Relaxed structures from a DFT study of Sc on Co's site at the basal ⟨a⟩ edge dislocation in Co (P63/mmc)

They can include metastable forms and reference structures, such as a clean host or a free molecule. Learned potentials proposed many of the starting structures, and made any amorphous part.

The defect in the dipole's cell (Co743Sc, net moment 1230.9 μB), relaxed in RPBE with the first 506 atoms held:
744
Lattice="39.1538 0 0 0.0682 24.4975 2.1788 0 0 8.7151" pbc="T T T"
Co 9.427 5.296 0.511
Co 12.111 5.293 0.528
Co 4.012 5.225 0.642
Co 6.728 5.303 0.561
Co 14.832 5.261 0.603
Co 38.115 0.956 0.746
Co 1.569 1.085 0.725
Co 17.309 1.12 0.718
Co 4.181 1.202 0.7
Co 14.694 1.227 0.691
Co 6.795 1.272 0.68
Co 9.428 1.291 0.673
Co 12.07 1.279 0.676
Co 25.227 4.828 0.71
Co 27.77 4.785 0.712
Co 30.311 4.782 0.713
Co 32.853 4.818 0.712
Co 22.678 4.904 0.705
Co 35.397 4.888 0.71
Co 20.113 5.01 0.694
Co 37.952 4.985 0.704
Co 1.378 5.101 0.686
Co 17.511 5.135 0.667
Co 5.88 9.446 0.857
Co 10.704 9.447 0.927
Co 8.297 9.457 0.914
Co 13.114 9.45 0.887
Co 8.098 3.301 1.234
Co 10.758 3.294 1.22
Co 2.815 3.167 1.345
Co 16.056 3.208 1.316
Co 5.452 3.277 1.287
Co 13.414 3.287 1.257
Co 34.178 2.823 1.438
Co 21.295 2.939 1.408
Co 36.756 2.914 1.421
Co 0.197 3.033 1.391
Co 18.688 3.068 1.37
Co 26.546 6.84 1.409
Co 29.05 6.818 1.407
Co 31.555 6.834 1.409
Co 24.046 6.899 1.417
Co 34.058 6.886 1.416
Co 21.556 6.989 1.432
Co 36.555 6.968 1.428
Co 39.034 7.077 1.449
Co 33.972 10.98 1.388
Co 21.711 11.099 1.433
Co 36.426 11.074 1.426
Co 19.091 7.109 1.463
Co 2.326 7.209 1.496
Co 16.668 7.256 1.538
Co 19.27 11.233 1.478
Co 38.873 11.199 1.466
Co 2.159 11.333 1.507
Co 16.831 11.371 1.524
Co 38.774 15.333 1.453
Co 2.073 15.455 1.482
Co 4.541 15.55 1.504
Co 16.923 15.485 1.489
Co 7.018 15.61 1.521
Co 9.498 15.634 1.53
Co 11.977 15.621 1.527
Co 14.454 15.571 1.511
Co 4.726 7.351 1.606
Co 4.603 11.448 1.552
Co 7.053 11.51 1.598
Co 9.497 11.519 1.625
Co 11.937 11.513 1.614
Co 14.385 11.471 1.573
Co 7.105 7.394 1.748
Co 14.284 7.38 1.679
Co 9.499 7.357 1.81
Co 11.901 7.366 1.789
Co 8.084 5.301 2.708
Co 10.768 5.293 2.689
Co 13.466 5.29 2.739
Co 2.685 5.163 2.847
Co 16.184 5.202 2.819
Co 5.364 5.279 2.782
Co 24.104 8.946 2.848
Co 26.58 8.887 2.831
Co 29.059 8.865 2.824
Co 31.539 8.88 2.83
Co 34.017 8.931 2.846
Co 36.408 13.135 2.837
Co 36.815 0.895 2.934
Co 0.264 1.021 2.915
Co 2.875 1.147 2.892
Co 18.617 1.054 2.909
Co 5.487 1.244 2.867
Co 16.001 1.18 2.883
Co 8.109 1.286 2.854
Co 10.75 1.288 2.852
Co 13.384 1.26 2.861
Co 26.499 4.802 2.89
Co 29.041 4.779 2.891
Co 31.582 4.795 2.891
Co 34.124 4.849 2.89
Co 23.953 4.862 2.887
Co 36.673 4.933 2.886
Co 0.084 5.042 2.875
Co 21.398 4.954 2.88
Co 18.818 5.07 2.862
Co 21.639 9.041 2.872
Co 36.488 9.019 2.867
Co 38.945 9.135 2.894
Co 19.189 9.169 2.905
Co 2.234 9.27 2.934
Co 19.297 13.301 2.887
Co 38.848 13.268 2.879
Co 2.138 13.397 2.919
Co 16.854 13.429 2.932
Co 38.682 17.392 2.898
Co 2 17.507 2.923
Co 17 17.535 2.927
Co 4.494 17.596 2.936
Co 14.507 17.618 2.94
Co 6.996 17.656 2.944
Co 9.501 17.681 2.947
Co 12.005 17.668 2.946
Co 1.774 21.559 2.94
Co 17.234 21.588 2.938
Co 4.356 21.657 2.92
Co 6.929 21.723 2.91
Co 12.077 21.736 2.91
Co 14.652 21.68 2.919
Co 9.502 21.751 2.907
Co 16.754 9.315 2.956
Co 4.665 9.403 2.997
Co 14.325 9.43 3.032
Co 4.591 13.5 2.958
Co 14.402 13.522 2.971
Co 7.047 13.562 2.987
Co 9.499 13.581 2.998
Co 11.949 13.57 2.994
Co 38.328 21.434 2.974
Co 9.501 9.449 3.107
Co 7.091 9.462 3.068
Co 11.908 9.45 3.091
Co 6.774 3.299 3.437
Co 9.428 3.297 3.399
Co 12.088 3.293 3.412
Co 1.503 3.099 3.549
Co 17.375 3.14 3.523
Co 4.133 3.23 3.496
Co 14.736 3.26 3.465
Co 35.466 2.864 3.609
Co 19.995 3.001 3.57
Co 38.051 2.971 3.586
Co 27.798 6.824 3.586
Co 30.302 6.821 3.586
Co 22.799 6.94 3.602
Co 25.295 6.865 3.591
Co 32.807 6.855 3.591
Co 35.308 6.923 3.6
Co 20.319 7.046 3.622
Co 37.798 7.02 3.615
Co 1.109 7.141 3.646
Co 35.2 11.022 3.585
Co 37.65 11.134 3.625
Co 20.49 11.164 3.634
Co 37.553 15.265 3.612
Co 0.845 15.397 3.647
Co 3.142 19.59 3.646
Co 15.861 19.616 3.647
Co 5.689 19.667 3.643
Co 8.231 19.712 3.642
Co 10.772 19.718 3.642
Co 13.314 19.685 3.644
Co 36.955 23.383 3.635
Co 0.411 23.512 3.613
Co 18.601 23.545 3.607
Co 3.012 23.633 3.595
Co 5.606 23.722 3.579
Co 13.402 23.739 3.573
Co 15.998 23.662 3.589
Co 8.2 23.768 3.565
Co 10.802 23.773 3.561
Co 17.873 7.18 3.671
Co 3.531 7.281 3.721
Co 0.939 11.266 3.665
Co 18.051 11.304 3.68
Co 3.38 11.396 3.708
Co 15.61 11.429 3.727
Co 18.152 15.428 3.654
Co 3.305 15.506 3.672
Co 15.69 15.533 3.68
Co 5.779 15.585 3.692
Co 8.258 15.627 3.706
Co 10.738 15.632 3.709
Co 13.216 15.601 3.699
Co 0.583 19.487 3.654
Co 15.473 7.331 3.782
Co 5.828 11.487 3.755
Co 8.277 11.519 3.794
Co 10.717 11.517 3.803
Co 13.16 11.499 3.775
Co 5.916 7.396 3.861
Co 13.095 7.382 3.925
Co 8.299 7.373 3.97
Co 10.701 7.354 3.988
Co 6.728 5.302 4.919
Co 9.427 5.296 4.868
Co 12.111 5.294 4.886
Co 14.694 1.227 5.049
Co 6.795 1.272 5.037
Co 9.428 1.291 5.031
Co 12.07 1.279 5.034
Co 1.378 5.101 5.043
Co 17.511 5.135 5.024
Co 4.011 5.226 4.999
Co 14.831 5.261 4.96
Co 25.342 8.911 5.017
Co 27.82 8.871 5.004
Co 30.299 8.868 5.004
Co 32.779 8.901 5.016
Co 22.87 8.989 5.038
Co 35.254 8.971 5.035
Co 37.628 13.2 5.037
Co 38.115 0.956 5.104
Co 1.569 1.085 5.083
Co 17.309 1.12 5.075
Co 4.181 1.202 5.058
Co 25.227 4.828 5.067
Co 27.77 4.785 5.07
Co 30.311 4.782 5.07
Co 32.853 4.818 5.07
Co 22.678 4.904 5.063
Co 35.397 4.888 5.068
Co 20.113 5.01 5.052
Co 37.952 4.985 5.061
Co 20.412 9.102 5.065
Co 37.719 9.074 5.058
Co 1.014 9.201 5.09
Co 17.97 9.241 5.106
Co 3.45 9.34 5.14
Co 0.915 13.334 5.078
Co 18.077 13.368 5.088
Co 3.363 13.453 5.117
Co 15.628 13.481 5.131
Co 0.76 17.452 5.092
Co 3.245 17.555 5.109
Co 5.744 17.63 5.119
Co 13.257 17.647 5.123
Co 15.755 17.58 5.113
Co 8.248 17.673 5.125
Co 10.753 17.679 5.126
Co 0.477 21.499 5.134
Co 3.067 21.612 5.108
Co 15.941 21.639 5.106
Co 5.642 21.695 5.093
Co 8.215 21.742 5.087
Co 10.789 21.749 5.087
Co 13.364 21.713 5.092
Co 5.88 9.446 5.214
Co 15.539 9.382 5.171
Co 13.114 9.45 5.245
Co 5.819 13.536 5.153
Co 8.274 13.576 5.174
Co 10.724 13.579 5.176
Co 13.175 13.552 5.164
Co 10.704 9.447 5.285
Co 8.297 9.457 5.272
Co 5.452 3.278 5.645
Co 8.099 3.301 5.591
Co 10.759 3.294 5.577
Co 13.414 3.287 5.615
Co 0.197 3.033 5.748
Co 18.688 3.068 5.727
Co 2.815 3.167 5.703
Co 16.056 3.208 5.674
Co 33.972 10.98 5.746
Co 6.902 23.75 5.75
Co 9.5 23.775 5.739
Co 12.103 23.761 5.744
Co 34.178 2.823 5.795
Co 21.295 2.939 5.766
Co 36.756 2.914 5.778
Co 26.546 6.84 5.767
Co 29.05 6.818 5.765
Co 31.555 6.834 5.767
Co 24.046 6.899 5.774
Co 34.058 6.886 5.774
Co 21.556 6.989 5.789
Co 36.555 6.968 5.786
Co 19.091 7.109 5.82
Co 39.034 7.077 5.806
Co 21.711 11.099 5.791
Co 36.426 11.074 5.784
Co 19.27 11.233 5.835
Co 38.873 11.199 5.823
Co 38.774 15.333 5.81
Co 2.073 15.455 5.839
Co 16.923 15.485 5.847
Co 38.447 19.429 5.842
Co 1.865 19.542 5.828
Co 4.416 19.633 5.823
Co 17.138 19.57 5.829
Co 6.96 19.694 5.821
Co 9.501 19.72 5.82
Co 12.043 19.706 5.822
Co 14.587 19.655 5.824
Co 38.261 23.447 5.803
Co 1.712 23.575 5.783
Co 17.298 23.608 5.777
Co 4.309 23.683 5.766
Co 14.7 23.706 5.76
Co 2.326 7.209 5.854
Co 16.668 7.256 5.895
Co 2.159 11.333 5.865
Co 4.603 11.448 5.91
Co 16.831 11.371 5.882
Co 14.385 11.471 5.93
Co 4.541 15.55 5.861
Co 7.018 15.61 5.879
Co 9.498 15.634 5.888
Co 11.977 15.621 5.884
Co 14.454 15.571 5.869
Co 4.726 7.352 5.964
Co 14.284 7.38 6.036
Co 7.053 11.51 5.956
Co 9.497 11.519 5.982
Co 11.937 11.513 5.972
Co 7.105 7.393 6.106
Co 11.901 7.366 6.147
Co 9.498 7.357 6.167
Co 10.768 5.293 7.047
Co 5.364 5.28 7.14
Co 8.084 5.301 7.065
Co 13.467 5.29 7.097
Co 2.875 1.147 7.249
Co 5.487 1.244 7.225
Co 16.001 1.18 7.24
Co 8.109 1.286 7.211
Co 10.75 1.288 7.21
Co 13.385 1.26 7.218
Co 26.499 4.802 7.247
Co 29.041 4.779 7.249
Co 31.582 4.795 7.249
Co 34.124 4.849 7.248
Co 23.953 4.862 7.244
Co 36.673 4.933 7.244
Co 0.084 5.042 7.233
Co 21.398 4.954 7.237
Co 18.818 5.07 7.22
Co 2.685 5.163 7.205
Co 16.184 5.202 7.176
Co 24.104 8.946 7.205
Co 26.58 8.887 7.188
Co 29.059 8.865 7.181
Co 31.539 8.88 7.188
Co 34.017 8.931 7.204
Co 21.639 9.041 7.229
Co 36.488 9.019 7.225
Co 36.408 13.135 7.194
Co 19.297 13.3 7.245
Co 38.848 13.268 7.237
Co 36.815 0.895 7.292
Co 0.264 1.021 7.273
Co 18.617 1.054 7.266
Co 38.945 9.135 7.252
Co 19.189 9.169 7.262
Co 2.234 9.27 7.291
Co 16.754 9.314 7.314
Co 2.138 13.397 7.276
Co 16.854 13.429 7.289
Co 4.591 13.5 7.315
Co 14.402 13.522 7.328
Co 7.047 13.562 7.345
Co 38.682 17.392 7.256
Co 2 17.507 7.28
Co 17.001 17.535 7.285
Co 4.494 17.596 7.293
Co 14.507 17.618 7.297
Co 6.996 17.656 7.302
Co 9.501 17.681 7.305
Co 12.005 17.668 7.304
Co 38.328 21.434 7.332
Co 1.774 21.558 7.298
Co 17.234 21.588 7.296
Co 4.356 21.658 7.278
Co 6.929 21.723 7.268
Co 12.077 21.736 7.267
Co 14.652 21.68 7.276
Co 9.502 21.751 7.265
Co 4.665 9.403 7.354
Co 14.325 9.43 7.389
Co 7.091 9.461 7.426
Co 11.908 9.45 7.449
Co 9.499 13.581 7.356
Co 11.949 13.57 7.351
Co 9.501 9.449 7.464
Co 6.773 3.299 7.794
Co 9.428 3.296 7.756
Co 12.088 3.293 7.769
Co 14.736 3.26 7.823
Co 19.995 3.001 7.927
Co 38.051 2.971 7.944
Co 1.503 3.099 7.906
Co 17.375 3.14 7.881
Co 4.133 3.23 7.853
Co 27.798 6.824 7.944
Co 30.302 6.821 7.944
Co 25.295 6.865 7.948
Co 32.807 6.855 7.948
Co 35.2 11.022 7.943
Co 5.605 23.722 7.937
Co 13.402 23.739 7.93
Co 15.998 23.662 7.947
Co 8.2 23.768 7.922
Co 10.802 23.773 7.919
Co 35.466 2.864 7.967
Co 22.799 6.94 7.959
Co 35.308 6.923 7.958
Co 20.319 7.046 7.98
Co 37.798 7.02 7.973
Co 1.109 7.141 8.003
Co 17.873 7.18 8.028
Co 37.65 11.134 7.982
Co 20.49 11.164 7.992
Co 0.939 11.266 8.022
Co 18.051 11.304 8.037
Co 37.553 15.265 7.969
Co 0.845 15.397 8.005
Co 18.152 15.428 8.011
Co 3.305 15.506 8.03
Co 15.69 15.532 8.037
Co 5.779 15.585 8.049
Co 0.583 19.487 8.012
Co 3.142 19.59 8.003
Co 15.861 19.616 8.005
Co 5.689 19.667 8
Co 8.231 19.712 7.999
Co 10.772 19.718 8
Co 13.314 19.685 8.001
Co 36.955 23.383 7.993
Co 0.411 23.512 7.971
Co 18.601 23.545 7.965
Co 3.012 23.633 7.953
Co 3.531 7.281 8.078
Co 15.473 7.33 8.139
Co 3.38 11.396 8.066
Co 15.61 11.429 8.085
Co 5.828 11.487 8.112
Co 13.16 11.5 8.132
Co 8.258 15.627 8.063
Co 10.738 15.632 8.067
Co 13.216 15.601 8.056
Co 5.916 7.397 8.218
Co 8.276 11.519 8.152
Co 10.717 11.517 8.16
Co 8.298 7.372 8.327
Co 10.701 7.354 8.346
Co 13.095 7.382 8.282
Co 25.342 8.911 9.374
Co 27.82 8.871 9.362
Co 30.299 8.868 9.361
Co 32.779 8.901 9.373
Co 22.87 8.989 9.395
Co 35.254 8.971 9.392
Co 20.412 9.102 9.423
Co 37.719 9.074 9.416
Co 1.014 9.201 9.448
Co 37.628 13.2 9.395
Co 0.915 13.334 9.435
Co 18.077 13.368 9.446
Co 0.76 17.452 9.449
Co 5.642 21.695 9.45
Co 8.215 21.742 9.444
Co 10.789 21.749 9.444
Co 13.364 21.713 9.449
Co 17.97 9.241 9.464
Co 3.45 9.34 9.498
Co 15.539 9.382 9.529
Co 3.363 13.453 9.475
Co 5.819 13.536 9.511
Co 15.628 13.481 9.489
Co 8.274 13.576 9.531
Co 10.724 13.579 9.534
Co 13.175 13.551 9.521
Co 3.245 17.555 9.466
Co 5.744 17.63 9.477
Co 13.257 17.647 9.48
Co 15.755 17.58 9.471
Co 8.248 17.673 9.482
Co 10.753 17.679 9.484
Co 0.477 21.499 9.492
Co 3.066 21.612 9.465
Co 15.941 21.639 9.463
Co 1.712 23.575 10.14
Co 17.298 23.608 10.134
Co 4.309 23.683 10.124
Co 6.902 23.75 10.108
Co 14.7 23.706 10.117
Co 9.5 23.776 10.097
Co 12.103 23.761 10.102
Co 38.447 19.429 10.2
Co 1.865 19.542 10.185
Co 4.416 19.632 10.18
Co 17.138 19.57 10.187
Co 6.96 19.694 10.178
Co 9.501 19.72 10.178
Co 12.043 19.706 10.179
Co 14.587 19.655 10.181
Co 38.261 23.447 10.16
Co 19.92 0.992 0.739
Co 27.723 0.715 0.78
Co 30.327 0.732 0.789
Co 25.125 0.784 0.773
Co 32.925 0.764 0.776
Co 35.518 0.844 0.762
Co 22.527 0.868 0.756
Co 29.028 2.744 1.446
Co 23.881 2.842 1.428
Co 26.46 2.77 1.441
Co 31.605 2.768 1.443
Co 26.612 10.926 1.369
Co 29.068 10.905 1.361
Co 31.519 10.923 1.368
Co 24.158 10.993 1.397
Co 24.255 15.105 1.362
Co 33.906 15.072 1.354
Co 21.822 15.231 1.423
Co 36.334 15.198 1.412
Co 19.38 15.365 1.46
Co 29.108 17.045 2.591
Co 31.481 17.101 2.615
Co 29.073 12.948 2.743
Co 26.675 16.981 2.653
Co 33.854 17.118 2.739
Co 24.175 13.041 2.8
Co 26.628 12.962 2.765
Co 31.518 12.971 2.755
Co 33.965 13.029 2.797
Co 21.736 13.166 2.847
Co 24.322 17.161 2.762
Co 36.245 17.258 2.847
Co 23.824 0.816 2.939
Co 34.223 0.799 2.946
Co 21.222 0.928 2.925
Co 21.92 17.29 2.858
Co 19.477 17.422 2.903
Co 26.428 0.739 2.959
Co 29.021 0.713 2.969
Co 31.629 0.739 2.959
Co 25.11 21.188 3.046
Co 22.433 21.34 2.991
Co 35.716 21.305 3.01
Co 19.818 21.47 2.954
Co 30.403 21.171 3.11
Co 33.081 21.208 3.06
Co 27.751 21.248 3.181
Co 27.84 10.912 3.542
Co 30.295 10.909 3.542
Co 25.451 15.019 3.51
Co 27.88 14.996 3.464
Co 30.287 15.01 3.455
Co 32.696 15.037 3.501
Co 30.317 2.748 3.622
Co 25.171 2.8 3.612
Co 27.744 2.754 3.623
Co 32.891 2.791 3.619
Co 22.59 2.887 3.597
Co 32.747 10.947 3.556
Co 22.932 11.043 3.595
Co 25.383 10.953 3.561
Co 35.123 15.129 3.566
Co 23.034 15.163 3.576
Co 20.6 15.299 3.623
Co 23.818 23.293 3.64
Co 21.202 23.42 3.622
Co 34.526 19.248 3.723
Co 23.585 19.28 3.702
Co 20.977 19.401 3.664
Co 37.157 19.368 3.676
Co 18.409 19.516 3.652
Co 26.427 23.225 3.664
Co 29.104 23.206 3.67
Co 31.736 23.215 3.666
Co 34.35 23.279 3.655
Co 31.835 19.186 3.804
Co 26.275 19.143 3.873
Co 29.175 19.169 3.91
Co 27.887 17.134 4.731
Co 30.293 17.089 4.757
Co 27.851 12.954 4.931
Co 30.293 12.961 4.925
Co 25.498 17.048 4.875
Co 32.667 17.094 4.851
Co 25.402 12.998 4.964
Co 32.74 12.995 4.955
Co 22.956 13.1 5.003
Co 35.187 13.076 4.997
Co 20.518 13.233 5.046
Co 23.123 17.222 5
Co 35.044 17.187 4.982
Co 27.725 0.723 5.141
Co 30.33 0.723 5.144
Co 25.12 0.777 5.126
Co 32.929 0.768 5.13
Co 35.52 0.845 5.119
Co 22.521 0.872 5.109
Co 19.918 0.993 5.095
Co 37.457 17.325 5.057
Co 20.703 17.359 5.065
Co 18.242 17.48 5.096
Co 21.116 21.409 5.146
Co 18.52 21.534 5.122
Co 23.743 21.279 5.186
Co 34.407 21.252 5.21
Co 37.028 21.372 5.167
Co 26.401 21.174 5.301
Co 29.094 21.183 5.341
Co 31.768 21.199 5.257
Co 29.079 15.025 5.619
Co 26.613 10.925 5.726
Co 29.067 10.905 5.718
Co 31.519 10.925 5.727
Co 26.673 15.021 5.651
Co 31.487 15.021 5.656
Co 24.242 15.083 5.729
Co 33.908 15.074 5.713
Co 29.031 2.743 5.803
Co 23.881 2.842 5.784
Co 26.457 2.769 5.798
Co 31.604 2.768 5.799
Co 24.158 10.995 5.757
Co 21.818 15.23 5.781
Co 36.337 15.197 5.771
Co 19.379 15.365 5.819
Co 19.687 19.461 5.835
Co 27.761 23.186 5.842
Co 30.421 23.209 5.843
Co 33.047 23.245 5.841
Co 25.122 23.259 5.825
Co 35.655 23.33 5.824
Co 22.506 23.358 5.808
Co 19.898 23.485 5.793
Co 24.895 19.204 5.896
Co 33.189 19.211 5.938
Co 22.268 19.344 5.855
Co 35.854 19.31 5.872
Co 27.734 19.196 5.994
Co 30.508 19.183 5.984
Co 29.079 17.122 6.898
Co 26.711 17.107 6.96
Co 31.466 17.093 6.976
Co 26.621 12.968 7.12
Co 29.08 12.955 7.097
Co 31.515 12.978 7.117
Co 24.328 17.143 7.122
Co 33.846 17.129 7.098
Co 24.178 13.047 7.165
Co 33.965 13.029 7.154
Co 21.737 13.165 7.204
Co 21.925 17.294 7.217
Co 36.242 17.258 7.206
Co 26.422 0.736 7.311
Co 29.025 0.709 7.321
Co 31.634 0.748 7.316
Co 23.819 0.827 7.296
Co 34.224 0.803 7.304
Co 21.221 0.932 7.283
Co 19.478 17.422 7.261
Co 22.416 21.348 7.342
Co 19.815 21.472 7.311
Co 25.024 21.243 7.389
Co 33.098 21.221 7.412
Co 35.719 21.308 7.366
Co 30.475 21.201 7.457
Co 27.743 21.143 7.553
Co 27.876 14.978 7.787
Co 30.279 15.041 7.818
Co 27.841 10.91 7.896
Co 30.293 10.909 7.899
Co 32.746 10.947 7.913
Co 25.385 10.954 7.918
Co 32.695 15.036 7.858
Co 25.465 15.058 7.868
Co 35.121 15.132 7.923
Co 23.034 15.159 7.935
Co 27.744 2.749 7.98
Co 30.316 2.748 7.98
Co 25.171 2.8 7.971
Co 32.892 2.793 7.978
Co 22.589 2.889 7.956
Co 22.933 11.044 7.953
Co 20.601 15.299 7.979
Co 26.181 19.2 8.022
Co 20.974 19.402 8.021
Co 37.158 19.369 8.033
Co 18.409 19.516 8.01
Co 26.436 23.226 7.997
Co 29.093 23.197 8.007
Co 31.741 23.228 8.027
Co 23.808 23.31 8.001
Co 34.353 23.284 8.013
Co 21.2 23.423 7.98
Co 29.229 19.202 8.087
Co 31.856 19.192 8.144
Co 23.569 19.281 8.05
Co 34.53 19.255 8.08
Co 27.899 16.957 9.074
Co 30.256 17.168 9.126
Co 25.542 17.137 9.232
Co 32.651 17.083 9.206
Co 27.853 12.947 9.284
Co 25.397 12.999 9.316
Co 30.298 12.958 9.278
Co 32.74 12.997 9.313
Co 35.035 17.191 9.336
Co 22.956 13.105 9.363
Co 35.187 13.077 9.354
Co 20.519 13.234 9.404
Co 23.134 17.218 9.354
Co 37.455 17.325 9.414
Co 20.709 17.36 9.421
Co 18.243 17.479 9.453
Co 23.718 21.29 9.547
Co 21.114 21.409 9.506
Co 37.027 21.371 9.526
Co 18.52 21.533 9.48
Co 31.79 21.206 9.616
Co 26.304 21.286 9.579
Co 29.181 21.267 9.629
Co 34.407 21.252 9.571
Co 26.669 14.989 10.007
Co 29.083 14.996 9.986
Co 31.481 15.031 10.007
Co 22.267 19.341 10.213
Co 35.855 19.309 10.231
Co 19.687 19.46 10.193
Co 27.76 23.173 10.199
Co 30.44 23.226 10.213
Co 25.102 23.276 10.199
Co 33.053 23.253 10.202
Co 35.656 23.33 10.182
Co 22.5 23.366 10.169
Co 19.897 23.486 10.151
Co 24.843 19.223 10.254
Sc 27.705 19.191 10.299
Co 33.188 19.201 10.295
Co 30.581 19.202 10.356
